Relaxed structures: Fd-3m TiW(100) [bcc (100)] on Fm-3m TaC(100)

1 cell of TiW(100) on 2 of TaC(100), with [01-1] along [001]; the film is strained by −0.6% and −0.6% in the plane and +0.9% along its normal. The learned potential PET-MAD placed the film on the substrate, for up to three pairs of terminations. DFT then relaxed up to 6 Å on each side of the interface, with the rest of the substrate held and the rest of the film rigid, and the same atoms of each slab alone.

The interface (12 C, 12 Ta, 8 Ti and 8 W atoms), relaxed in r2SCAN+rVV10:
40
Lattice="3.1504 3.1504 0 -3.1504 3.1504 0 0 0 38.4" pbc="T T F"
C -3.147 3.153 7.029
C 0.004 3.153 7.029
Ta -1.571 1.579 7.251
Ta 1.579 1.579 7.251
C -1.575 1.576 9.309
C 1.576 1.576 9.309
Ta 0 0 9.388
Ta 0 3.15 9.388
C 0 0 11.56
Ta -1.575 1.575 11.56
Ta 1.575 1.575 11.56
C 0 3.15 11.56
C -1.575 1.575 13.778
C 1.575 1.575 13.802
Ta -3.149 3.149 13.805
Ta -0.001 3.151 13.805
C 0 0 16.02
Ta -1.576 1.576 16.04
C 0 3.15 16.024
Ta -1.574 4.725 16.072
C -1.575 1.575 18.24
Ta -3.15 3.15 18.195
Ta 0.001 3.15 18.229
C -1.575 4.725 18.236
Ti -1.574 1.575 20.292
W -1.574 4.726 20.315
W -3.148 3.15 21.816
Ti 0.002 3.15 21.778
W -1.573 1.576 23.377
Ti -1.573 4.726 23.376
Ti -3.147 3.151 24.999
W 0.003 3.151 25.01
Ti -1.573 1.576 26.56
W -1.572 4.726 26.559
W -3.147 3.15 28.141
Ti 0.002 3.152 28.179
W -1.572 1.574 29.758
Ti -1.573 4.724 29.775
W 0.007 3.153 31.123
Ti 0 6.299 31.376

The strained slab of Fd-3m TiW(100) [bcc (100)] alone (8 Ti and 8 W atoms), relaxed in r2SCAN+rVV10:
16
Lattice="3.1504 3.1504 0 -3.1504 3.1504 0 0 0 25.6" pbc="T T F"
Ti -1.565 1.576 7.271
W -1.565 4.727 7.519
W -3.14 3.151 8.85
Ti 0.01 3.151 8.795
W -1.565 1.576 10.413
Ti -1.565 4.727 10.4
Ti -3.14 3.152 12.036
W 0.01 3.152 12.048
Ti -1.565 1.577 13.592
W -1.564 4.727 13.591
W -3.14 3.151 15.173
Ti 0.009 3.153 15.211
W -1.564 1.575 16.79
Ti -1.565 4.725 16.807
W 0.014 3.154 18.155
Ti -3.143 3.149 18.408
